Relaxed point defects in Hf2SeS3 (P-3m1)

Each is one defect in a periodic cell, named by the atoms that it adds and removes. Nearby atoms may have rearranged, and its site needn't be the most stable one. Unless it was free, the lattice is the bulk crystal's, which may come from another functional.

Hf in place of one S atom (Hf17S23Se8, charge +1, atomic moments summing to 0.6 μB), loosely relaxed in r2SCAN+rVV10:
48
Lattice="-3.658 6.3358 -5.9918 3.658 -6.3358 -5.9918 -10.974 -6.3358 0" pbc="T T T"
Hf -0.039 -0.004 -11.921
S -9.092 -5.213 -10.648
S -0.016 -2.121 -10.476
Se -3.819 -2.281 -10.224
Hf -4.698 -5.168 -9.259
Se -7.13 -4.211 -7.867
S -5.385 -7.264 -7.701
S -9.194 -7.411 -7.481
Se -0.054 -4.279 -7.503
S -9.191 -1.034 -7.515
Se -3.743 2.072 -7.451
S -7.366 -10.609 -7.446
S -1.77 -7.401 -7.369
S -11.054 -4.229 -7.437
S -12.862 -1.085 -7.398
S -5.411 -1.029 -7.362
S -7.318 2.149 -7.382
S -3.53 -4.121 -7.335
S -1.911 -1.069 -7.263
Hf -5.479 -9.497 -6.155
Hf -7.325 -6.326 -6.172
Hf -9.173 -3.167 -6.153
Hf -7.35 -0.038 -6.161
Hf -11.057 -0.032 -6.101
Hf -3.621 -6.332 -6.016
Hf -5.507 -3.154 -5.96
Hf 1.825 -3.175 -6.024
Hf -0.021 -0.007 -6.006
Hf -1.885 3.137 -5.914
Hf -0.036 -6.337 -5.838
Hf -1.788 -3.166 -5.795
Hf -3.701 -0.026 -5.818
Hf -5.544 3.135 -5.843
S -3.735 -8.467 -4.658
S -5.524 -5.325 -4.691
S -9.058 -5.243 -4.733
S -7.403 -2.143 -4.68
Se -7.253 -8.387 -4.536
S 1.837 -5.249 -4.51
Se -10.897 -2.087 -4.461
S 0.073 -2.08 -4.512
S -1.801 1.059 -4.497
S -1.863 -5.327 -4.446
S -5.803 0.992 -4.372
Se -3.715 -2.149 -4.264
Se -7.298 -4.245 -1.707
S -1.907 -1.113 -1.261
Hf -5.547 -3.182 -0.056

Hf in place of one S atom (Hf17S23Se8, charge +5, atomic moments summing to 0.5 μB), loosely relaxed in r2SCAN+rVV10:
48
Lattice="-3.658 6.3358 -5.9918 3.658 -6.3358 -5.9918 -10.974 -6.3358 0" pbc="T T T"
Hf -0.101 -0.056 -11.925
S -9.069 -5.312 -10.682
Se -3.917 -2.215 -10.27
Hf -4.777 -5.243 -8.981
Se -7.039 -4.226 -7.874
S -5.296 -7.242 -7.628
S -9.196 -1.017 -7.562
S -9.13 -7.399 -7.499
S -11.058 -4.223 -7.475
Se -0.069 -4.249 -7.478
S -1.818 -7.261 -7.37
S -5.379 -1.066 -7.381
Se -3.805 2.049 -7.419
S -7.344 2.132 -7.402
S -3.527 -4.16 -7.264
S -1.82 -1.125 -7.344
Hf -11.206 -0.124 -6.32
Hf -7.28 -0.083 -6.273
Hf -9.257 -3.116 -6.165
Hf -5.502 -9.644 -6.117
Hf -7.313 -6.336 -6.137
Hf -9.086 -9.497 -6.046
Hf -10.898 -6.296 -6.045
Hf -3.49 -0.101 -5.948
Hf -1.93 3.096 -5.923
Hf 0.024 -6.306 -5.811
Hf -5.483 -3.121 -5.845
Hf -5.605 3.139 -5.795
Hf -3.602 -6.325 -5.735
Hf -1.644 -3.103 -5.717
S -3.712 -8.535 -4.672
S -9.037 -5.199 -4.747
S -7.423 -2.108 -4.714
S -5.552 -5.287 -4.59
Se -7.211 -8.406 -4.538
S 1.856 -5.236 -4.497
Se -10.931 -2.018 -4.513
S 0.155 -2.034 -4.504
S -1.783 1.031 -4.524
S -3.707 4.18 -4.483
S -1.84 -5.244 -4.393
Se -3.682 -2.099 -4.266
S -6.134 1.013 -4.321
Se -7.3 -4.242 -1.736
S -9.326 -7.508 -1.511
S -11.01 -4.302 -1.474
S -1.946 -1.13 -1.264
Hf -5.544 -3.018 -0.225

Hf in place of one S atom (Hf17S23Se8, charge -1, atomic moments summing to 0.6 μB), relaxed in r2SCAN+rVV10:
48
Lattice="-3.658 6.3358 -5.9918 3.658 -6.3358 -5.9918 -10.974 -6.3358 0" pbc="T T T"
S -9.126 -5.253 -10.609
Se -3.728 -2.151 -10.378
Hf -5.299 -5.38 -8.823
Se -7.361 -4.185 -7.862
S -5.486 -7.477 -7.597
Se -0.003 -4.255 -7.627
S -3.587 -4.182 -7.581
Se -3.664 2.114 -7.571
S -9.154 -7.401 -7.487
S -5.471 -1.047 -7.466
S -7.327 -10.576 -7.432
S -10.991 -4.207 -7.433
S -12.793 -1.046 -7.408
S -9.153 -1.023 -7.418
S -1.86 -1.044 -7.425
S -7.353 2.107 -7.38
Hf -1.873 -9.421 -6.06
Hf -7.252 -6.284 -6.127
Hf -3.726 -6.304 -6.116
Hf -5.494 -3.258 -6.104
Hf -9.048 -3.227 -6.068
Hf -7.269 -0.06 -6.099
Hf -7.328 -12.637 -5.994
Hf -5.494 -9.405 -6.039
Hf -0.03 -6.304 -5.978
Hf -12.772 -3.177 -5.974
Hf -1.917 -3.224 -6.035
Hf 1.815 -3.145 -6.04
Hf -11.014 0.001 -6.044
Hf -3.655 -0.037 -5.979
Hf 0.01 -0.023 -6.048
Hf -5.49 3.165 -5.988
S -9.12 -5.291 -4.654
S -3.656 -8.447 -4.608
S -5.496 -5.301 -4.633
S -1.859 -5.299 -4.601
S 1.812 -5.26 -4.587
S -7.322 -2.098 -4.629
S -0.017 -2.126 -4.638
S -5.546 1.024 -4.576
S -1.812 1.046 -4.592
S -3.665 4.212 -4.587
Se -7.331 -8.402 -4.45
Se -3.695 -2.151 -4.411
Se -10.898 -2.088 -4.425
Se -7.298 -4.245 -1.629
S -5.466 -1.079 -1.475
S -1.853 -1.069 -1.391

Hf in place of one Se atom (Hf17S24Se7, charge +2), loosely relaxed in r2SCAN+rVV10:
48
Lattice="-3.658 6.3358 -5.9918 3.658 -6.3358 -5.9918 -10.974 -6.3358 0" pbc="T T T"
S -9.154 -5.275 -10.597
Se -3.626 -2.166 -10.373
Se -7.311 -4.26 -7.683
Se 0.012 -4.25 -7.59
Se -3.644 2.059 -7.647
S -9.172 -7.454 -7.492
S -5.452 -7.446 -7.479
S -12.783 -1.111 -7.531
S -9.166 -1.106 -7.535
S -7.316 -10.578 -7.449
S -1.804 -7.451 -7.399
S -10.95 -4.293 -7.442
S -3.663 -4.27 -7.378
S -5.491 -1.099 -7.44
S -1.844 -1.133 -7.429
S -7.338 2.089 -7.442
Hf -7.314 -6.396 -6.218
Hf 1.821 -3.192 -6.076
Hf -0.049 -0.103 -6.06
Hf -5.444 3.151 -6.065
Hf -5.532 -9.522 -6.025
Hf -3.623 -6.421 -6.032
Hf 0.02 -6.375 -5.978
Hf -9.146 -3.231 -6.035
Hf -5.511 -3.168 -6.047
Hf -10.983 -0.06 -5.971
Hf -7.284 0.01 -6.013
Hf -3.664 -0.044 -6.019
Hf -1.807 3.07 -6.015
Hf -1.857 -3.228 -5.941
Hf -9.076 3.13 -5.943
S -3.624 4.196 -4.656
S -3.709 -8.529 -4.609
S -9.096 -5.372 -4.598
S -5.546 -5.378 -4.589
S -1.835 -5.347 -4.569
S 1.87 -5.257 -4.597
S 0.062 -2.155 -4.591
S -7.355 -2.146 -4.64
S -9.152 0.998 -4.591
S -5.495 1.033 -4.613
S -1.814 1.006 -4.609
Se -10.967 -2.168 -4.418
Se -3.699 -2.153 -4.391
Hf -7.317 -6.48 -3.104
Se -7.362 -4.206 -1.669
S -1.831 -1.07 -1.45
Hf -0.028 0.009 -0.029

Hf in place of one Se atom (Hf17S24Se7, charge +4), relaxed in r2SCAN+rVV10:
48
Lattice="-3.658 6.3358 -5.9918 3.658 -6.3358 -5.9918 -10.974 -6.3358 0" pbc="T T T"
Hf -5.478 -3.148 -11.96
S -9.198 -5.254 -10.647
Se -3.637 -2.107 -10.387
Hf -10.923 -2.09 -8.868
Se -0.039 -4.249 -7.674
Se -3.638 2.121 -7.652
Se -7.319 -4.188 -7.627
S -10.951 -4.14 -7.586
S -7.311 -10.544 -7.494
S -9.13 -7.398 -7.491
S -5.483 -7.392 -7.471
S -9.193 -1.086 -7.525
S -1.815 -1.094 -7.461
S -1.849 -7.411 -7.406
S -3.682 -4.235 -7.407
S -5.502 -1.074 -7.419
S -7.337 2.106 -7.417
Hf 1.772 -3.204 -6.198
Hf -5.442 -9.506 -6.148
Hf -7.294 -6.299 -6.148
Hf -3.63 -0.023 -6.074
Hf -5.489 3.2 -6.072
Hf -3.669 -6.345 -5.976
Hf -0.064 -6.348 -6.002
Hf 3.531 -6.264 -6.039
Hf -5.463 -3.174 -5.967
Hf -1.871 -3.22 -6.005
Hf 0.002 -0.154 -6.03
Hf -1.892 3.129 -5.964
Hf -9.084 -3.198 -5.884
Hf -10.967 0.066 -5.885
Hf -7.171 0.082 -5.946
S -9.147 -5.341 -4.652
S -1.773 1.049 -4.659
S -3.633 4.276 -4.66
S -3.764 -8.484 -4.576
S -5.569 -5.357 -4.577
S -1.837 -5.286 -4.561
S 1.848 -5.196 -4.622
S -7.338 -2.082 -4.588
S 0.083 -2.145 -4.619
S -9.129 1.02 -4.587
S -5.429 1.087 -4.596
Se -10.989 -2.122 -4.424
Se -3.642 -2.1 -4.395
S -9.057 -7.416 -1.597
Se -7.285 -4.247 -1.637
S -1.857 -1.029 -1.47

Hf in place of one Se atom (Hf17S24Se7, charge +6), loosely relaxed in r2SCAN+rVV10:
48
Lattice="-3.658 6.3358 -5.9918 3.658 -6.3358 -5.9918 -10.974 -6.3358 0" pbc="T T T"
Hf -5.417 -3.168 -11.884
S -9.21 -5.181 -10.712
Se -3.622 -2.094 -10.326
Hf -10.725 -1.999 -8.68
Se -0.198 -4.344 -7.771
Se -7.325 -4.005 -7.684
Se -3.635 2.129 -7.66
S -10.887 -4.086 -7.582
S -9.142 -7.42 -7.541
S -5.517 -7.409 -7.546
S -1.829 -1.107 -7.451
S -1.882 -7.459 -7.383
S -3.743 -4.229 -7.38
S -9.079 -1.025 -7.354
S -5.524 -1.061 -7.335
S -7.336 2.076 -7.345
Hf -5.311 -9.613 -6.413
Hf -7.32 -6.126 -6.409
Hf 1.588 -3.307 -6.425
Hf -3.601 0.002 -6.059
Hf -5.463 3.218 -6.06
Hf -3.712 -6.365 -6.014
Hf -0.121 -6.402 -5.977
Hf 3.488 -6.244 -6.046
Hf -1.939 -3.242 -5.979
Hf 0 -0.193 -6.036
Hf -1.885 3.132 -5.995
Hf -5.46 -3.117 -5.886
Hf -9.082 -3.161 -5.762
Hf -10.939 0.04 -5.776
Hf -7.126 0.109 -5.793
S -9.087 -5.387 -4.713
S 1.805 -5.127 -4.688
S 0.121 -2.213 -4.685
S -1.732 1.059 -4.67
S -3.606 4.303 -4.678
S -3.929 -8.532 -4.64
S -5.691 -5.472 -4.634
S -1.899 -5.323 -4.561
S -7.318 -2.086 -4.47
S -9.13 1.042 -4.482
S -5.357 1.132 -4.538
Se -11.019 -2.139 -4.364
Se -3.626 -2.094 -4.346
Se -7.129 -4.34 -1.69
S -8.962 -7.408 -1.611
S -10.999 -4.213 -1.556
S -1.879 -1.033 -1.466

Hf in place of one Se atom (Hf17S24Se7, charge -2), loosely relaxed in r2SCAN+rVV10:
48
Lattice="-3.658 6.3358 -5.9918 3.658 -6.3358 -5.9918 -10.974 -6.3358 0" pbc="T T T"
S -9.136 -5.262 -10.568
Se -3.652 -2.131 -10.34
Hf -10.983 -2.121 -8.658
S -10.965 -4.304 -7.601
Se -7.283 -4.259 -7.62
S -9.091 -1.025 -7.604
Se -3.686 2.099 -7.631
Se 0.03 -4.205 -7.538
S -7.319 -10.524 -7.377
S -9.115 -7.414 -7.375
S -5.476 -1.09 -7.401
S -1.833 -1.07 -7.391
S -7.343 2.138 -7.4
S -5.508 -7.402 -7.343
S -1.82 -7.382 -7.341
S -3.645 -4.221 -7.339
Hf -12.705 -3.11 -6.119
Hf -9.239 -3.118 -6.11
Hf -10.98 -0.108 -6.111
Hf -5.465 -9.561 -6.015
Hf -9.127 -9.494 -5.97
Hf -7.354 -6.281 -6.015
Hf -3.653 -6.336 -5.958
Hf -10.977 -6.185 -6.018
Hf -5.517 -3.131 -5.957
Hf -14.502 -0.081 -6.02
Hf -7.44 -0.07 -6.04
Hf -3.655 0.03 -5.989
Hf -9.13 3.124 -5.955
Hf -5.462 3.157 -5.993
Hf 0.05 -6.344 -5.925
Hf -1.812 -3.117 -5.931
S -9.126 -5.279 -4.576
S 1.893 -5.251 -4.569
S -7.354 -2.126 -4.592
S 0.055 -2.074 -4.566
S -9.175 1.029 -4.594
S -5.514 1.04 -4.622
S -1.843 1.086 -4.602
S -3.639 4.195 -4.6
S -3.708 -8.484 -4.545
S -5.542 -5.308 -4.548
S -1.829 -5.28 -4.545
Se -10.983 -2.117 -4.398
Se -3.673 -2.095 -4.35
S -9.207 -7.346 -1.615
Se -7.333 -4.176 -1.624
S -1.847 -1.051 -1.398

Hf in place of one Se atom (Hf17S24Se7, charge +3, atomic moments summing to 0.6 μB), loosely relaxed in r2SCAN+rVV10:
48
Lattice="-3.658 6.3358 -5.9918 3.658 -6.3358 -5.9918 -10.974 -6.3358 0" pbc="T T T"
Hf -5.402 -3.19 -11.921
S -9.174 -5.267 -10.593
Se -3.613 -2.152 -10.37
Se -7.317 -4.195 -7.685
Se -3.632 2.058 -7.652
Se -0.039 -4.269 -7.639
S -9.169 -7.458 -7.496
S -5.445 -7.455 -7.478
S -12.758 -1.108 -7.516
S -9.186 -1.094 -7.499
S -7.318 -10.564 -7.444
S -1.801 -7.455 -7.409
S -10.954 -4.288 -7.431
S -3.666 -4.284 -7.394
S -5.495 -1.089 -7.434
S -1.853 -1.138 -7.429
S -7.333 2.092 -7.425
Hf -7.31 -6.354 -6.284
Hf -5.465 -9.565 -6.082
Hf 1.737 -3.234 -6.134
Hf -0.054 -0.11 -6.07
Hf -5.425 3.148 -6.062
Hf -3.607 -6.413 -6.034
Hf -0.008 -6.378 -5.977
Hf 3.605 -6.328 -6.016
Hf -9.148 -3.232 -6.022
Hf -5.494 -3.16 -6.039
Hf -7.257 0.028 -5.981
Hf -3.66 -0.045 -6.015
Hf -1.816 3.05 -5.998
Hf -1.878 -3.233 -5.944
Hf -10.983 -0.055 -5.903
S -3.719 -8.531 -4.617
S -9.089 -5.383 -4.609
S -5.55 -5.388 -4.597
S -1.841 -5.342 -4.559
S 1.852 -5.249 -4.609
S 0.053 -2.17 -4.603
S -7.348 -2.149 -4.638
S -9.143 1.007 -4.58
S -5.475 1.041 -4.596
S -1.81 0.993 -4.597
S -3.617 4.211 -4.645
Se -10.978 -2.174 -4.399
Se -3.688 -2.146 -4.379
Hf -7.313 -6.505 -3.114
Se -7.313 -4.227 -1.69
S -1.838 -1.07 -1.444

Hf in place of one Se atom (Hf17S24Se7, charge +5, atomic moments summing to 0.5 μB), loosely relaxed in r2SCAN+rVV10:
48
Lattice="-3.658 6.3358 -5.9918 3.658 -6.3358 -5.9918 -10.974 -6.3358 0" pbc="T T T"
Hf -5.443 -3.164 -11.935
S -9.198 -5.223 -10.664
Se -3.637 -2.107 -10.361
Hf -10.875 -2.071 -8.772
Se -0.116 -4.296 -7.727
Se -7.331 -4.119 -7.664
S -10.932 -4.125 -7.562
Se -3.629 2.132 -7.645
S -9.122 -7.41 -7.503
S -5.507 -7.403 -7.49
S -9.16 -1.07 -7.461
S -1.812 -1.093 -7.462
S -1.857 -7.432 -7.4
S -3.707 -4.226 -7.398
S -5.507 -1.067 -7.397
S -7.332 2.093 -7.403
Hf -5.363 -9.563 -6.256
Hf -7.304 -6.196 -6.254
Hf 1.662 -3.267 -6.314
Hf -3.615 -0.013 -6.071
Hf -5.481 3.211 -6.071
Hf -3.689 -6.353 -5.993
Hf -0.083 -6.385 -5.996
Hf 3.519 -6.253 -6.046
Hf -1.909 -3.222 -5.997
Hf 0.009 -0.165 -6.035
Hf -5.469 -3.142 -5.94
Hf -7.152 0.093 -5.9
Hf -1.898 3.127 -5.946
Hf -9.074 -3.175 -5.819
Hf -10.946 0.055 -5.826
S -9.118 -5.356 -4.664
S 1.827 -5.166 -4.659
S 0.099 -2.179 -4.657
S -1.755 1.042 -4.654
S -3.635 4.293 -4.656
S -3.8 -8.51 -4.612
S -5.61 -5.378 -4.606
S -1.859 -5.302 -4.572
S -5.402 1.106 -4.581
S -7.325 -2.069 -4.533
S -9.117 1.025 -4.541
Se -10.995 -2.128 -4.389
Se -3.645 -2.101 -4.379
Se -7.228 -4.29 -1.665
S -9.03 -7.415 -1.584
S -10.979 -4.199 -1.517
S -1.855 -1.028 -1.478

Hf in place of one Se atom (Hf17S24Se7, charge -1, atomic moments summing to 0.6 μB), loosely relaxed in r2SCAN+rVV10:
48
Lattice="-3.658 6.3358 -5.9918 3.658 -6.3358 -5.9918 -10.974 -6.3358 0" pbc="T T T"
Hf -5.481 -3.201 -11.951
S -9.147 -5.273 -10.57
Se -3.649 -2.125 -10.358
Hf -10.996 -2.134 -8.684
S -10.946 -4.309 -7.574
Se -7.298 -4.24 -7.629
Se 0.018 -4.215 -7.569
S -9.102 -1.024 -7.61
Se -3.671 2.107 -7.644
S -7.319 -10.52 -7.381
S -9.115 -7.413 -7.38
S -5.475 -1.09 -7.399
S -1.828 -1.081 -7.381
S -7.339 2.137 -7.398
S -5.508 -7.403 -7.346
S -1.82 -7.384 -7.343
S -3.645 -4.215 -7.339
Hf -12.713 -3.11 -6.128
Hf -9.228 -3.114 -6.067
Hf -10.972 -0.098 -6.052
Hf -5.452 -9.563 -6.032
Hf -7.351 -6.267 -6.033
Hf -3.654 -6.333 -5.953
Hf -10.982 -6.219 -6.002
Hf 1.823 -3.17 -6.009
Hf -5.516 -3.146 -5.958
Hf -14.542 -0.068 -6.012
Hf -7.391 -0.047 -6.039
Hf -3.645 0.037 -5.994
Hf -5.454 3.158 -5.995
Hf 0.03 -6.329 -5.925
Hf -1.804 -3.139 -5.928
S -9.132 -5.283 -4.57
S 1.891 -5.247 -4.566
S -7.354 -2.116 -4.598
S 0.062 -2.078 -4.561
S -9.165 1.02 -4.599
S -5.513 1.04 -4.614
S -1.841 1.094 -4.601
S -3.634 4.197 -4.604
S -3.714 -8.481 -4.547
S -5.544 -5.312 -4.549
S -1.835 -5.283 -4.529
Se -11.001 -2.135 -4.381
Se -3.666 -2.099 -4.369
S -9.195 -7.321 -1.6
Se -7.323 -4.198 -1.628
S -1.854 -1.041 -1.391
